Relaxed surfaces of SnPdF6 (R-3)

Miller indices refer to the conventional cell with roughly a = 5.1 Å, c = 14.7 Å. A slab's termination, or an adsorbate's site, needn't be the most stable one. Unless it was free, the lattice is the bulk crystal's, which may come from another functional.

A (01-12) slab with CO added as an adsorbate (1 C, 24 F, 1 O, 4 Pd and 4 Sn atoms, net moment 2 μB), relaxed in r2SCAN with the first 18 atoms held:
34
Lattice="5.177 0 0 0 11.3985 0 0 0 21.7059" pbc="T T F"
F 4.379 5.497 5.901
F 4.379 11.196 5.901
F 0.923 1.706 7.121
F 0.923 7.406 7.121
F 1.632 4.674 7.162
F 1.632 10.373 7.162
Sn 5.17 0.009 7.615
Sn 5.17 5.708 7.614
Pd 2.59 2.878 7.796
Pd 2.59 8.578 7.796
F 3.618 1.07 8.285
F 4.336 4.02 8.287
F 3.618 6.77 8.285
F 4.336 9.719 8.287
F 0.775 0.242 9.439
F 0.775 5.941 9.438
F 1.814 3.106 9.767
F 1.814 8.805 9.768
F 3.53 5.169 10.618
F 3.232 10.804 10.726
F 4.401 2.441 10.753
F 4.106 8.061 11.079
Pd 0.081 0.664 11.331
Pd 0.036 6.263 11.41
Sn 2.812 3.534 11.48
Sn 2.542 9.206 11.573
F 0.81 10.247 11.91
F 1.18 4.546 11.992
F 1.589 7.556 12.177
F 2.224 1.891 12.315
F 3.822 4.092 13.017
C 4.811 0.959 13.081
F 3.213 9.627 13.306
O 4.598 1.102 14.177

A (01-12) slab (24 F, 4 Pd and 4 Sn atoms), relaxed in r2SCAN with the first 18 atoms held:
32
Lattice="5.177 0 0 0 11.3985 0 0 0 21.7059" pbc="T T F"
F 4.379 5.497 5.901
F 4.379 11.196 5.901
F 0.923 1.706 7.121
F 0.923 7.406 7.121
F 1.632 4.674 7.162
F 1.632 10.373 7.162
Sn 5.17 0.009 7.615
Sn 5.17 5.708 7.614
Pd 2.59 2.878 7.796
Pd 2.59 8.578 7.796
F 3.618 1.07 8.285
F 4.336 4.02 8.287
F 3.618 6.77 8.285
F 4.336 9.719 8.287
F 0.775 0.242 9.439
F 0.775 5.941 9.438
F 1.814 3.106 9.767
F 1.814 8.805 9.768
F 4.151 2.271 10.918
F 3.432 5.025 10.922
F 4.152 7.972 10.919
F 3.431 10.724 10.925
Pd 0.002 0.465 11.411
Pd 0.002 6.163 11.411
Sn 2.6 3.335 11.59
Sn 2.6 9.032 11.59
F 0.964 4.37 12.049
F 0.963 10.069 12.047
F 1.67 1.637 12.081
F 1.671 7.334 12.081
F 3.396 3.539 13.302
F 3.39 9.235 13.305
